Relaxed structures from a DFT study of the 1/2⟨110⟩ edge dislocation in Al (Fm-3m)

They can include metastable forms and reference structures, such as a clean host or a free molecule. Learned potentials proposed many of the starting structures, and made any amorphous part.

A clean dipole's atoms and cell (Al372), relaxed in PBEsol:
372
Lattice="44.2202 0 0 0.0771 27.8423 2.4589 0 0 4.9177" pbc="T T T"
Al 8.479 1.504 0.726
Al 14.465 1.51 0.722
Al 11.468 1.55 0.712
Al 29.208 0.808 0.849
Al 38.019 0.836 0.842
Al 26.273 0.932 0.828
Al 40.946 0.962 0.822
Al 23.334 1.083 0.806
Al 43.872 1.103 0.803
Al 2.581 1.248 0.783
Al 20.388 1.241 0.782
Al 5.522 1.39 0.757
Al 17.433 1.395 0.752
Al 29.37 7.723 0.792
Al 32.201 7.674 0.794
Al 35.034 7.682 0.793
Al 37.868 7.745 0.788
Al 26.545 7.819 0.788
Al 40.696 7.848 0.783
Al 23.735 7.946 0.789
Al 43.509 7.975 0.783
Al 2.076 8.113 0.794
Al 20.954 8.093 0.803
Al 4.821 8.266 0.834
Al 32.147 0.739 0.86
Al 35.087 0.751 0.857
Al 18.218 8.262 0.851
Al 7.514 8.415 0.922
Al 15.531 8.407 0.949
Al 10.185 8.426 1.025
Al 12.86 8.409 1.04
Al 6.902 3.728 1.533
Al 16.054 3.732 1.524
Al 9.926 3.804 1.485
Al 13.009 3.802 1.478
Al 30.899 17.043 1.541
Al 33.619 17.026 1.533
Al 30.717 3.064 1.649
Al 36.516 3.083 1.644
Al 27.813 3.152 1.636
Al 39.415 3.182 1.63
Al 24.904 3.279 1.618
Al 42.317 3.308 1.613
Al 1.006 3.445 1.596
Al 21.983 3.426 1.597
Al 3.936 3.587 1.573
Al 19.038 3.582 1.568
Al 30.814 10.021 1.599
Al 33.618 9.999 1.599
Al 36.424 10.034 1.599
Al 28.015 10.097 1.601
Al 39.227 10.12 1.599
Al 25.228 10.216 1.606
Al 42.019 10.243 1.603
Al 0.574 10.389 1.612
Al 22.46 10.366 1.618
Al 3.328 10.547 1.633
Al 19.712 10.536 1.642
Al 36.344 17.042 1.556
Al 28.166 17.124 1.576
Al 39.079 17.145 1.594
Al 25.432 17.287 1.611
Al 41.817 17.306 1.626
Al 0.353 17.463 1.645
Al 22.686 17.458 1.636
Al 19.92 17.611 1.649
Al 33.617 3.038 1.652
Al 6.065 10.706 1.665
Al 16.978 10.703 1.677
Al 8.8 10.801 1.703
Al 11.524 10.812 1.724
Al 14.244 10.793 1.712
Al 3.129 17.608 1.654
Al 5.923 17.729 1.657
Al 17.134 17.733 1.655
Al 8.727 17.81 1.658
Al 11.533 17.84 1.657
Al 14.336 17.813 1.657
Al 11.468 6.048 2.104
Al 8.337 6.037 2.211
Al 14.596 6.03 2.177
Al 32.279 19.432 2.213
Al 34.953 19.409 2.238
Al 5.271 5.931 2.346
Al 17.7 5.926 2.328
Al 29.608 19.426 2.297
Al 37.625 19.433 2.344
Al 29.317 5.406 2.444
Al 32.184 5.354 2.449
Al 35.049 5.363 2.447
Al 37.916 5.43 2.439
Al 26.445 5.506 2.433
Al 40.786 5.537 2.428
Al 23.565 5.634 2.418
Al 43.661 5.662 2.416
Al 2.331 5.794 2.397
Al 20.664 5.775 2.394
Al 32.227 12.338 2.402
Al 35.008 12.343 2.404
Al 29.449 12.39 2.408
Al 37.79 12.404 2.411
Al 26.677 12.495 2.418
Al 40.567 12.517 2.421
Al 23.918 12.645 2.433
Al 43.333 12.666 2.434
Al 26.923 19.561 2.399
Al 40.322 19.587 2.428
Al 4.215 26.89 2.432
Al 18.89 26.894 2.431
Al 7.142 27.013 2.412
Al 15.954 27.022 2.409
Al 10.076 27.093 2.398
Al 13.016 27.097 2.397
Al 1.87 12.827 2.452
Al 21.169 12.814 2.456
Al 4.625 12.984 2.475
Al 18.421 12.979 2.482
Al 7.386 13.104 2.498
Al 15.664 13.099 2.506
Al 10.149 13.158 2.519
Al 12.906 13.155 2.523
Al 24.192 19.732 2.451
Al 43.071 19.738 2.464
Al 1.641 19.876 2.474
Al 21.415 19.88 2.467
Al 4.456 20.001 2.473
Al 18.607 20.01 2.468
Al 7.285 20.102 2.468
Al 15.783 20.109 2.464
Al 10.119 20.16 2.463
Al 12.952 20.162 2.462
Al 30.701 26.321 2.537
Al 33.7 26.289 2.544
Al 36.686 26.343 2.528
Al 27.731 26.431 2.507
Al 39.641 26.461 2.497
Al 24.775 26.583 2.477
Al 42.581 26.604 2.471
Al 1.29 26.749 2.451
Al 21.829 26.742 2.453
Al 4.05 1.32 3.23
Al 18.912 1.32 3.227
Al 6.998 1.454 3.2
Al 9.969 1.537 3.175
Al 12.971 1.541 3.173
Al 15.952 1.46 3.194
Al 36.451 7.708 3.249
Al 27.956 7.766 3.249
Al 39.283 7.792 3.244
Al 25.137 7.88 3.246
Al 42.105 7.91 3.241
Al 0.687 8.043 3.245
Al 30.862 14.7 3.197
Al 33.618 14.676 3.191
Al 36.379 14.705 3.207
Al 28.103 14.782 3.219
Al 39.142 14.798 3.231
Al 25.35 14.925 3.244
Al 33.617 0.734 3.319
Al 30.677 0.764 3.315
Al 36.554 0.786 3.31
Al 27.741 0.865 3.298
Al 39.483 0.895 3.291
Al 24.804 1.006 3.275
Al 42.409 1.032 3.272
Al 1.115 1.175 3.253
Al 21.862 1.162 3.253
Al 30.785 7.692 3.252
Al 33.617 7.671 3.253
Al 22.34 8.017 3.252
Al 3.455 8.187 3.268
Al 19.579 8.174 3.28
Al 6.173 8.349 3.33
Al 41.899 14.945 3.254
Al 0.434 15.107 3.274
Al 22.603 15.095 3.269
Al 3.196 15.263 3.29
Al 19.85 15.259 3.289
Al 5.968 15.394 3.3
Al 17.086 15.393 3.302
Al 8.75 15.478 3.308
Al 11.531 15.506 3.313
Al 14.311 15.477 3.31
Al 41.371 21.99 3.332
Al 23.041 22.123 3.309
Al 44.276 22.124 3.305
Al 2.934 22.252 3.292
Al 20.151 22.26 3.29
Al 5.805 22.369 3.28
Al 17.275 22.378 3.277
Al 8.673 22.455 3.271
Al 11.539 22.489 3.267
Al 14.405 22.461 3.269
Al 16.871 8.348 3.353
Al 8.851 8.44 3.438
Al 38.391 21.854 3.413
Al 25.97 21.974 3.351
Al 11.522 8.406 3.507
Al 14.195 8.421 3.462
Al 29.011 21.838 3.47
Al 32.153 21.794 3.603
Al 35.272 21.788 3.567
Al 11.466 3.808 3.932
Al 2.467 3.515 4.045
Al 20.515 3.503 4.043
Al 5.413 3.66 4.014
Al 17.552 3.662 4.007
Al 8.405 3.78 3.967
Al 14.542 3.781 3.957
Al 32.26 17.031 3.992
Al 34.979 17.026 4
Al 29.534 17.071 4.016
Al 37.712 17.081 4.034
Al 32.167 3.042 4.11
Al 29.266 3.102 4.102
Al 35.066 3.053 4.108
Al 37.965 3.128 4.097
Al 26.36 3.212 4.086
Al 40.866 3.243 4.08
Al 23.445 3.351 4.067
Al 43.77 3.375 4.064
Al 32.215 10.003 4.058
Al 35.021 10.01 4.057
Al 29.413 10.053 4.059
Al 37.826 10.071 4.058
Al 26.62 10.151 4.062
Al 40.625 10.178 4.059
Al 23.841 10.288 4.07
Al 43.409 10.314 4.065
Al 21.083 10.449 4.088
Al 1.953 10.467 4.08
Al 4.697 10.629 4.106
Al 18.344 10.624 4.118
Al 7.432 10.767 4.143
Al 26.799 17.2 4.053
Al 40.447 17.225 4.071
Al 24.062 17.374 4.084
Al 43.193 17.386 4.096
Al 1.739 17.538 4.11
Al 21.306 17.537 4.103
Al 4.524 17.672 4.115
Al 18.529 17.676 4.112
Al 7.324 17.775 4.116
Al 10.13 17.832 4.117
Al 12.935 17.834 4.116
Al 15.736 17.779 4.115
Al 24.648 24.322 4.134
Al 42.694 24.337 4.127
Al 1.389 24.476 4.109
Al 21.715 24.475 4.109
Al 4.294 24.608 4.092
Al 18.8 24.615 4.09
Al 7.194 24.72 4.076
Al 15.894 24.729 4.073
Al 10.093 24.79 4.065
Al 12.992 24.794 4.064
Al 10.164 10.813 4.176
Al 12.882 10.806 4.181
Al 15.61 10.76 4.155
Al 33.71 24.031 4.241
Al 30.631 24.052 4.221
Al 36.765 24.067 4.202
Al 27.614 24.164 4.171
Al 39.751 24.192 4.156
Al 13.026 6.044 4.577
Al 9.908 6.051 4.596
Al 6.783 5.995 4.749
Al 16.167 5.991 4.719
Al 30.943 19.419 4.704
Al 33.617 19.43 4.669
Al 36.287 19.399 4.746
Al 3.791 5.862 4.837
Al 19.194 5.851 4.829
Al 28.269 19.477 4.812
Al 30.751 5.373 4.906
Al 33.617 5.351 4.907
Al 36.483 5.39 4.902
Al 27.882 5.451 4.898
Al 39.351 5.48 4.893
Al 25.006 5.567 4.885
Al 42.222 5.598 4.881
Al 0.882 5.727 4.867
Al 22.119 5.703 4.867
Al 33.617 12.333 4.861
Al 28.062 12.436 4.871
Al 30.837 12.357 4.863
Al 36.399 12.366 4.866
Al 39.179 12.455 4.875
Al 25.296 12.566 4.884
Al 41.951 12.589 4.886
Al 0.492 12.746 4.901
Al 22.543 12.729 4.903
Al 3.247 12.908 4.922
Al 19.796 12.899 4.928
Al 6.004 13.052 4.945
Al 38.967 19.505 4.852
Al 25.565 19.649 4.89
Al 41.69 19.665 4.909
Al 0.242 19.808 4.93
Al 22.808 19.808 4.921
Al 3.046 19.941 4.933
Al 20.013 19.948 4.927
Al 5.869 20.056 4.929
Al 8.702 20.137 4.924
Al 14.368 20.142 4.922
Al 17.196 20.064 4.925
Al 11.536 20.168 4.921
Al 41.113 26.532 4.942
Al 23.301 26.663 4.923
Al 44.046 26.677 4.92
Al 2.752 26.82 4.901
Al 20.359 26.819 4.901
Al 5.679 26.955 4.881
Al 17.422 26.962 4.879
Al 8.608 27.06 4.863
Al 11.545 27.106 4.855
Al 14.485 27.068 4.86
Al 17.044 13.046 4.953
Al 8.768 13.139 4.969
Al 14.284 13.134 4.975
Al 11.528 13.163 4.984
Al 32.198 26.294 5.002
Al 35.198 26.306 4.998
Al 29.213 26.368 4.983
Al 38.166 26.396 4.971
Al 26.252 26.505 4.95
Al 32.24 14.681 5.65
Al 29.482 14.733 5.666
Al 34.997 14.683 5.656
Al 37.761 14.743 5.678
Al 26.725 14.847 5.69
Al 40.522 14.868 5.701
Al 23.976 15.009 5.716
Al 43.276 15.026 5.724
Al 1.814 15.187 5.741
Al 21.228 15.179 5.739
Al 4.37 22.313 5.745
Al 18.712 22.322 5.742
Al 7.24 22.417 5.734
Al 15.839 22.425 5.731
Al 10.106 22.479 5.727
Al 12.972 22.483 5.726
Al 4.581 15.334 5.754
Al 18.47 15.331 5.755
Al 7.358 15.443 5.763
Al 15.699 15.442 5.765
Al 10.141 15.499 5.77
Al 12.921 15.499 5.771
Al 39.896 21.92 5.821
Al 24.497 22.05 5.784
Al 42.828 22.057 5.775
Al 1.496 22.189 5.757
Al 21.593 22.193 5.757
Al 36.843 21.807 5.948
Al 27.47 21.899 5.856
Al 30.586 21.804 6.011
Al 33.71 21.79 6.068
Al 5.744 24.667 6.543
Al 17.346 24.676 6.54
Al 8.643 24.762 6.529
Al 11.542 24.802 6.522
Al 14.442 24.769 6.526
Al 38.265 24.122 6.636
Al 26.126 24.242 6.609
Al 41.227 24.265 6.599
Al 23.179 24.4 6.579
Al 44.154 24.407 6.576
Al 2.842 24.543 6.559
Al 20.256 24.547 6.558
Al 32.166 24.035 6.698
Al 35.247 24.037 6.685
Al 29.115 24.096 6.655

A clean dipole's atoms and cell (Al372), relaxed in PBEsol:
372
Lattice="44.2214 0 0 0.0733 27.8419 2.4589 0 0 4.9177" pbc="T T T"
Al 5.706 1.381 0.748
Al 17.617 1.38 0.745
Al 8.663 1.494 0.717
Al 11.653 1.538 0.704
Al 14.65 1.496 0.714
Al 35.269 0.74 0.849
Al 29.391 0.795 0.841
Al 38.202 0.826 0.834
Al 26.455 0.918 0.82
Al 41.129 0.952 0.814
Al 23.517 1.069 0.798
Al 44.055 1.094 0.795
Al 2.764 1.239 0.775
Al 20.571 1.226 0.774
Al 29.55 7.71 0.784
Al 32.381 7.662 0.787
Al 35.214 7.671 0.785
Al 38.048 7.734 0.78
Al 26.725 7.805 0.781
Al 40.876 7.838 0.775
Al 23.914 7.932 0.781
Al 43.689 7.965 0.775
Al 2.254 8.104 0.787
Al 21.132 8.078 0.795
Al 18.395 8.246 0.841
Al 4.998 8.258 0.828
Al 32.33 0.726 0.852
Al 7.69 8.405 0.917
Al 15.707 8.394 0.938
Al 10.361 8.413 1.019
Al 13.035 8.397 1.031
Al 7.087 3.719 1.524
Al 16.239 3.718 1.517
Al 10.113 3.792 1.476
Al 13.196 3.79 1.471
Al 31.077 17.03 1.533
Al 33.796 17.014 1.525
Al 36.522 17.031 1.549
Al 33.799 3.026 1.644
Al 27.995 3.139 1.628
Al 30.899 3.051 1.641
Al 36.698 3.073 1.636
Al 39.597 3.172 1.622
Al 25.086 3.265 1.61
Al 42.5 3.298 1.605
Al 1.189 3.435 1.588
Al 22.165 3.411 1.589
Al 4.119 3.578 1.564
Al 19.222 3.567 1.561
Al 30.993 10.008 1.592
Al 33.797 9.987 1.591
Al 36.603 10.023 1.591
Al 28.194 10.083 1.593
Al 39.406 10.109 1.592
Al 25.407 10.201 1.598
Al 42.199 10.234 1.595
Al 0.751 10.38 1.605
Al 22.638 10.352 1.61
Al 3.505 10.539 1.625
Al 19.89 10.521 1.634
Al 28.344 17.109 1.567
Al 39.257 17.136 1.587
Al 25.61 17.272 1.602
Al 41.995 17.297 1.618
Al 22.864 17.443 1.628
Al 0.53 17.454 1.637
Al 3.307 17.598 1.646
Al 20.098 17.596 1.641
Al 6.101 17.719 1.649
Al 17.312 17.719 1.647
Al 8.905 17.799 1.65
Al 11.711 17.828 1.649
Al 14.515 17.8 1.648
Al 6.242 10.697 1.658
Al 17.155 10.688 1.668
Al 8.977 10.79 1.696
Al 11.701 10.8 1.716
Al 14.421 10.78 1.704
Al 11.656 6.036 2.096
Al 8.525 6.026 2.198
Al 14.784 6.018 2.173
Al 32.456 19.42 2.204
Al 35.13 19.396 2.231
Al 5.455 5.922 2.336
Al 17.884 5.912 2.322
Al 29.784 19.412 2.287
Al 37.801 19.423 2.337
Al 32.365 5.342 2.441
Al 29.498 5.393 2.436
Al 35.231 5.352 2.439
Al 38.098 5.42 2.431
Al 26.626 5.492 2.426
Al 40.968 5.527 2.42
Al 23.746 5.619 2.411
Al 43.843 5.652 2.408
Al 2.513 5.784 2.388
Al 20.846 5.761 2.386
Al 32.405 12.325 2.395
Al 35.187 12.331 2.396
Al 29.627 12.376 2.4
Al 37.969 12.393 2.404
Al 26.856 12.481 2.41
Al 40.746 12.508 2.413
Al 24.096 12.63 2.425
Al 43.511 12.657 2.426
Al 2.047 12.819 2.445
Al 21.347 12.799 2.448
Al 27.1 19.545 2.389
Al 40.5 19.578 2.42
Al 24.37 19.716 2.442
Al 1.468 26.739 2.443
Al 22.009 26.726 2.445
Al 4.395 26.88 2.424
Al 19.07 26.878 2.423
Al 7.322 27.003 2.404
Al 16.134 27.007 2.402
Al 4.802 12.976 2.467
Al 18.599 12.964 2.473
Al 7.564 13.093 2.491
Al 10.327 13.146 2.512
Al 13.083 13.143 2.515
Al 15.842 13.085 2.497
Al 43.249 19.729 2.456
Al 1.819 19.866 2.466
Al 21.593 19.865 2.459
Al 4.634 19.992 2.464
Al 18.785 19.995 2.46
Al 7.463 20.091 2.46
Al 10.297 20.148 2.455
Al 13.13 20.15 2.454
Al 15.961 20.095 2.456
Al 30.881 26.308 2.529
Al 33.88 26.278 2.536
Al 36.866 26.332 2.519
Al 27.911 26.417 2.5
Al 39.821 26.451 2.488
Al 24.955 26.568 2.469
Al 42.761 26.594 2.463
Al 22.045 1.147 3.246
Al 1.298 1.166 3.244
Al 4.233 1.311 3.221
Al 19.095 1.305 3.219
Al 7.182 1.444 3.191
Al 16.136 1.446 3.187
Al 10.153 1.526 3.166
Al 13.155 1.528 3.165
Al 30.965 7.679 3.245
Al 33.798 7.659 3.245
Al 36.631 7.697 3.241
Al 28.136 7.752 3.241
Al 39.463 7.782 3.236
Al 25.317 7.865 3.239
Al 42.285 7.9 3.233
Al 0.865 8.034 3.238
Al 22.518 8.003 3.244
Al 31.04 14.687 3.189
Al 33.796 14.664 3.183
Al 36.557 14.694 3.2
Al 28.281 14.768 3.211
Al 39.321 14.788 3.223
Al 25.528 14.91 3.235
Al 42.077 14.936 3.246
Al 33.8 0.722 3.311
Al 30.86 0.752 3.307
Al 36.737 0.776 3.302
Al 27.923 0.851 3.29
Al 39.666 0.886 3.283
Al 24.987 0.992 3.268
Al 42.592 1.022 3.263
Al 3.632 8.178 3.261
Al 19.757 8.159 3.271
Al 6.349 8.34 3.325
Al 17.047 8.333 3.343
Al 0.611 15.098 3.267
Al 22.78 15.08 3.261
Al 20.028 15.244 3.281
Al 3.373 15.254 3.282
Al 6.146 15.384 3.292
Al 17.264 15.379 3.293
Al 8.928 15.467 3.3
Al 11.709 15.494 3.305
Al 14.489 15.464 3.302
Al 26.151 21.959 3.344
Al 41.551 21.98 3.324
Al 0.234 22.114 3.297
Al 23.22 22.108 3.302
Al 3.113 22.243 3.283
Al 20.33 22.245 3.282
Al 5.984 22.359 3.272
Al 8.852 22.444 3.263
Al 14.584 22.447 3.261
Al 17.454 22.364 3.269
Al 11.718 22.477 3.258
Al 9.027 8.428 3.433
Al 38.572 21.844 3.403
Al 11.698 8.394 3.499
Al 14.371 8.41 3.452
Al 29.194 21.824 3.464
Al 32.335 21.782 3.596
Al 35.454 21.776 3.557
Al 11.653 3.796 3.924
Al 2.65 3.506 4.036
Al 20.698 3.488 4.036
Al 17.736 3.646 4
Al 5.597 3.651 4.005
Al 8.59 3.769 3.958
Al 14.727 3.767 3.95
Al 35.2 9.998 4.05
Al 38.005 10.061 4.05
Al 32.438 17.019 3.984
Al 35.156 17.014 3.992
Al 29.711 17.057 4.007
Al 37.89 17.071 4.027
Al 26.977 17.185 4.044
Al 32.349 3.03 4.103
Al 35.248 3.041 4.1
Al 29.448 3.089 4.094
Al 38.147 3.118 4.088
Al 26.541 3.199 4.078
Al 41.048 3.233 4.072
Al 23.628 3.337 4.059
Al 43.953 3.366 4.055
Al 29.593 10.039 4.051
Al 32.395 9.991 4.05
Al 26.799 10.137 4.054
Al 40.804 10.168 4.052
Al 24.02 10.274 4.062
Al 43.588 10.305 4.058
Al 21.261 10.434 4.079
Al 2.131 10.458 4.072
Al 4.875 10.62 4.099
Al 18.522 10.608 4.109
Al 15.788 10.747 4.146
Al 7.609 10.757 4.136
Al 40.625 17.215 4.063
Al 24.239 17.359 4.076
Al 43.371 17.377 4.088
Al 1.916 17.528 4.102
Al 21.483 17.522 4.095
Al 4.702 17.663 4.107
Al 18.707 17.662 4.103
Al 7.503 17.765 4.108
Al 10.308 17.821 4.109
Al 13.113 17.821 4.108
Al 15.915 17.765 4.107
Al 39.931 24.182 4.148
Al 24.828 24.307 4.126
Al 42.874 24.327 4.119
Al 1.568 24.466 4.1
Al 21.895 24.459 4.102
Al 4.472 24.598 4.084
Al 18.98 24.6 4.082
Al 7.373 24.71 4.068
Al 16.073 24.714 4.065
Al 10.272 24.779 4.057
Al 13.171 24.781 4.056
Al 10.341 10.801 4.169
Al 13.059 10.794 4.173
Al 30.812 24.039 4.214
Al 33.891 24.019 4.233
Al 27.795 24.149 4.164
Al 36.945 24.056 4.194
Al 10.096 6.039 4.586
Al 13.214 6.032 4.571
Al 6.969 5.985 4.737
Al 16.354 5.977 4.715
Al 31.12 19.407 4.695
Al 33.794 19.418 4.661
Al 36.464 19.388 4.74
Al 19.377 5.836 4.822
Al 3.973 5.852 4.828
Al 28.445 19.462 4.802
Al 39.144 19.495 4.844
Al 11.725 27.093 4.847
Al 33.798 5.339 4.899
Al 28.063 5.438 4.89
Al 30.932 5.36 4.898
Al 36.664 5.38 4.894
Al 39.532 5.47 4.885
Al 25.188 5.553 4.878
Al 42.404 5.588 4.873
Al 1.064 5.718 4.858
Al 22.3 5.689 4.86
Al 31.016 12.344 4.855
Al 33.796 12.321 4.853
Al 28.24 12.422 4.863
Al 36.578 12.355 4.859
Al 39.358 12.445 4.867
Al 25.474 12.551 4.875
Al 42.13 12.579 4.878
Al 0.669 12.737 4.894
Al 22.72 12.713 4.895
Al 3.424 12.899 4.915
Al 19.973 12.884 4.919
Al 6.182 13.042 4.938
Al 17.221 13.032 4.944
Al 25.742 19.634 4.881
Al 41.868 19.656 4.902
Al 0.419 19.799 4.922
Al 22.986 19.793 4.912
Al 3.224 19.931 4.925
Al 20.192 19.933 4.919
Al 6.048 20.046 4.921
Al 17.375 20.05 4.917
Al 8.88 20.126 4.916
Al 14.546 20.129 4.914
Al 11.714 20.156 4.913
Al 26.432 26.49 4.943
Al 41.292 26.522 4.933
Al 23.481 26.647 4.915
Al 44.226 26.667 4.911
Al 2.932 26.81 4.892
Al 20.539 26.804 4.893
Al 5.858 26.945 4.873
Al 17.602 26.947 4.871
Al 8.788 27.05 4.854
Al 14.665 27.054 4.853
Al 8.946 13.128 4.961
Al 14.462 13.121 4.967
Al 11.705 13.151 4.976
Al 32.378 26.282 4.995
Al 35.378 26.295 4.99
Al 29.393 26.354 4.975
Al 38.345 26.386 4.963
Al 32.418 14.669 5.642
Al 35.176 14.672 5.648
Al 29.66 14.719 5.658
Al 37.939 14.733 5.67
Al 26.903 14.832 5.682
Al 40.7 14.858 5.694
Al 24.154 14.994 5.707
Al 43.455 15.017 5.716
Al 1.991 15.178 5.734
Al 21.406 15.164 5.73
Al 4.758 15.324 5.747
Al 18.648 15.317 5.747
Al 1.675 22.179 5.749
Al 21.772 22.178 5.75
Al 4.549 22.303 5.736
Al 18.891 22.307 5.734
Al 7.418 22.406 5.726
Al 16.018 22.411 5.723
Al 10.285 22.468 5.719
Al 13.151 22.47 5.718
Al 7.536 15.432 5.755
Al 15.877 15.428 5.757
Al 10.319 15.487 5.762
Al 13.099 15.486 5.763
Al 27.652 21.885 5.85
Al 40.076 21.91 5.812
Al 24.678 22.035 5.776
Al 43.008 22.048 5.767
Al 37.025 21.796 5.938
Al 30.768 21.792 6.004
Al 33.892 21.777 6.059
Al 5.923 24.658 6.534
Al 17.526 24.661 6.532
Al 8.822 24.751 6.52
Al 11.721 24.789 6.514
Al 14.622 24.755 6.518
Al 29.295 24.082 6.647
Al 38.445 24.112 6.628
Al 26.307 24.227 6.602
Al 41.407 24.255 6.591
Al 0.112 24.397 6.568
Al 23.359 24.384 6.572
Al 3.021 24.534 6.551
Al 20.436 24.532 6.55
Al 32.348 24.023 6.691
Al 35.428 24.026 6.677
Al 10.256 27.081 7.307
Al 13.196 27.084 7.307
